Relaxed structures: P43212 Cu2S(101) on Pm-3m BaSnO3(110)

1 cell of Cu2S(101) on 2 of BaSnO3(110), with [010] along [001]; the film is strained by +3.9% and −1.2% in the plane and −1.6% along its normal. The learned potential PET-MAD placed the film on the substrate, for up to three pairs of terminations. DFT then relaxed up to 6 Å on each side of the interface, with the rest of the substrate held and the rest of the film rigid, and the same atoms of each slab alone.

The interface (14 Ba, 48 Cu, 42 O, 24 S and 14 Sn atoms), relaxed in r2SCAN+rVV10:
142
Lattice="4.1233 0 0 0 11.6624 0 0 0 56" pbc="T T F"
O 2.063 4.471 6.984
O 2.063 10.302 6.984
Ba 0.001 5.684 7.992
Ba 0.001 11.515 7.992
O 0.001 2.621 8.136
O 0.001 8.452 8.136
Sn 2.063 2.974 8.233
Sn 2.063 8.805 8.233
O 2.062 1.304 9.431
O 2.062 7.136 9.431
O 2.058 4.23 9.804
O 2.058 10.061 9.804
O 4.123 0.017 11.063
Ba 4.121 2.889 11.113
Sn 2.061 5.826 11.067
O 4.123 5.848 11.063
Ba 4.121 8.72 11.113
Sn 2.061 11.657 11.067
O 2.062 1.458 12.536
O 2.062 4.373 12.536
O 2.062 7.289 12.536
O 2.062 10.205 12.536
Ba 0 0 13.993
O 0 2.916 13.993
Sn 2.062 2.916 13.993
Ba 0 5.831 13.993
O 0 8.747 13.993
Sn 2.062 8.747 13.993
O 2.062 1.458 15.451
O 2.062 4.373 15.451
O 2.062 7.289 15.451
O 2.062 10.205 15.451
O 0 0 16.909
Sn 2.062 0 16.909
Ba 0 2.916 16.909
O 0 5.831 16.909
Sn 2.062 5.831 16.909
Ba 0 8.747 16.909
O 2.062 1.458 18.367
O 2.062 4.373 18.367
O 2.062 7.289 18.367
O 2.062 10.205 18.367
Ba 0 0 19.825
O 0 2.916 19.825
Sn 2.062 2.916 19.825
Ba 0 5.831 19.825
O 0 8.747 19.825
Sn 2.062 8.747 19.825
O 2.062 1.458 21.282
O 2.062 4.373 21.282
O 2.062 7.289 21.282
O 2.062 10.205 21.282
O 4.122 0.017 22.742
Ba 0.001 2.898 22.713
Ba 4.122 8.727 22.738
Sn 2.06 11.645 22.736
O 0.001 5.835 22.764
Sn 2.063 5.839 22.752
O 2.061 10.074 24.04
O 2.06 4.311 24.121
O 2.062 1.388 24.282
O 2.061 7.204 24.329
O 0.007 2.724 25.644
Sn 2.068 2.946 25.611
Ba 0.025 5.757 25.709
O 4.117 8.625 25.738
Sn 2.056 8.822 25.672
Ba 4.109 11.616 25.657
O 2.036 10.537 26.702
O 2.068 4.382 26.957
S 2.083 7.206 27.879
Cu 0.027 8.19 28.155
Cu 1.982 11.415 28.427
Cu 2.767 4.747 28.643
S 3.971 10.294 29.095
S 1.663 1.76 29.322
Cu 2.036 9.035 29.386
Cu 3.706 2.639 29.711
Cu 1.328 6.696 30.175
S 4.111 4.9 30.358
Cu 0.404 0.283 30.552
Cu 0.045 8.902 30.945
Cu 2.089 4.248 31.266
Cu 2.181 1.695 31.588
S 2.106 8.245 31.709
Cu 3.421 6.345 31.95
Cu 1.438 10.559 32.439
S 3.489 11.647 32.518
S 1.651 3.182 33.302
Cu 3.727 4.179 33.633
Cu 0.982 8.108 33.639
Cu 0.276 1.497 33.934
S 3.745 6.39 34.241
Cu 3.734 10.271 34.333
Cu 1.667 5.763 35.07
S 1.686 9.678 35.17
Cu 2.342 2.909 35.486
Cu 1.662 0.228 35.786
Cu 3.019 7.941 35.776
S 3.712 1.222 36.121
S 1.651 4.5 36.98
Cu 3.727 5.497 37.311
Cu 0.982 9.426 37.317
Cu 0.276 2.815 37.612
S 3.745 7.708 37.919
Cu 3.734 11.589 38.011
Cu 1.667 7.081 38.748
S 1.686 10.996 38.848
Cu 2.342 4.227 39.164
Cu 1.662 1.546 39.464
Cu 3.019 9.259 39.454
S 3.712 2.54 39.799
S 1.651 5.818 40.657
Cu 3.727 6.815 40.989
Cu 0.982 10.744 40.995
Cu 0.276 4.133 41.29
S 3.745 9.027 41.597
Cu 3.734 1.245 41.689
Cu 1.667 8.399 42.425
S 1.686 0.651 42.526
Cu 2.342 5.545 42.842
Cu 1.662 2.864 43.142
Cu 3.019 10.577 43.132
S 3.712 3.858 43.477
S 1.354 7.029 44.254
Cu 3.374 8.108 44.458
Cu 1.309 0.383 44.825
Cu 4.07 5.403 45.199
S 4.016 10.244 45.182
Cu 0.152 2.672 45.361
S 2.182 2.165 46.098
Cu 1.955 9.605 46.158
Cu 2.197 6.804 46.336
Cu 3.2 0.15 46.633
Cu 1.482 4.256 46.954
S 3.562 5.079 47.393
Cu 1.04 1.226 47.654
Cu 0.104 7.132 47.777
Cu 4.019 9.612 47.903
S 1.908 8.38 48.125
Cu 1.962 10.791 48.686
S 4.017 0.016 49.037

The strained slab of P43212 Cu2S(101) alone (48 Cu and 24 S atoms), relaxed in r2SCAN+rVV10:
72
Lattice="4.1233 0 0 0 11.6624 0 0 0 34.56" pbc="T T F"
S 1.944 7.038 6.605
Cu 4.027 7.91 7.009
S 3.91 10.377 7.529
Cu 1.956 9.029 7.831
Cu 2.057 11.546 7.874
Cu 3.056 5.849 8.025
S 1.414 1.956 8.277
Cu 3.459 2.771 8.735
Cu 1.079 6.902 9.11
Cu 0.027 0.24 9.337
Cu 4.004 9.141 9.492
S 0.042 4.877 9.575
Cu 2.135 4.342 10.308
Cu 1.929 1.612 10.471
S 1.932 8.495 10.498
Cu 3.255 6.639 10.853
Cu 1.254 10.637 11.213
S 3.353 0.018 11.437
S 1.6 3.186 12.208
Cu 3.677 4.183 12.539
Cu 0.932 8.111 12.545
Cu 0.226 1.5 12.84
S 3.695 6.394 13.147
Cu 3.683 10.274 13.239
Cu 1.617 5.766 13.975
S 1.635 9.681 14.076
Cu 2.292 2.912 14.392
Cu 1.612 0.231 14.692
Cu 2.969 7.944 14.682
S 3.662 1.225 15.027
S 1.6 4.504 15.885
Cu 3.677 5.501 16.216
Cu 0.932 9.429 16.223
Cu 0.226 2.819 16.518
S 3.695 7.712 16.825
Cu 3.683 11.593 16.917
Cu 1.617 7.085 17.653
S 1.635 10.999 17.753
Cu 2.292 4.23 18.07
Cu 1.612 1.55 18.369
Cu 2.969 9.263 18.36
S 3.662 2.543 18.705
S 1.6 5.822 19.563
Cu 3.677 6.819 19.894
Cu 0.932 10.747 19.9
Cu 0.226 4.137 20.196
S 3.695 9.03 20.503
Cu 3.683 1.248 20.594
Cu 1.617 8.403 21.331
S 1.635 0.655 21.431
Cu 2.292 5.548 21.748
Cu 1.612 2.868 22.047
Cu 2.969 10.581 22.037
S 3.662 3.861 22.383
S 1.303 7.033 23.16
Cu 3.323 8.111 23.364
Cu 1.259 0.386 23.731
Cu 4.02 5.406 24.105
S 3.966 10.248 24.088
Cu 0.102 2.675 24.267
S 2.132 2.169 25.003
Cu 1.905 9.608 25.063
Cu 2.147 6.807 25.242
Cu 3.15 0.153 25.539
Cu 1.431 4.26 25.86
S 3.511 5.082 26.299
Cu 0.99 1.23 26.559
Cu 0.054 7.136 26.683
Cu 3.969 9.616 26.808
S 1.858 8.383 27.031
Cu 1.911 10.794 27.592
S 3.967 0.02 27.942
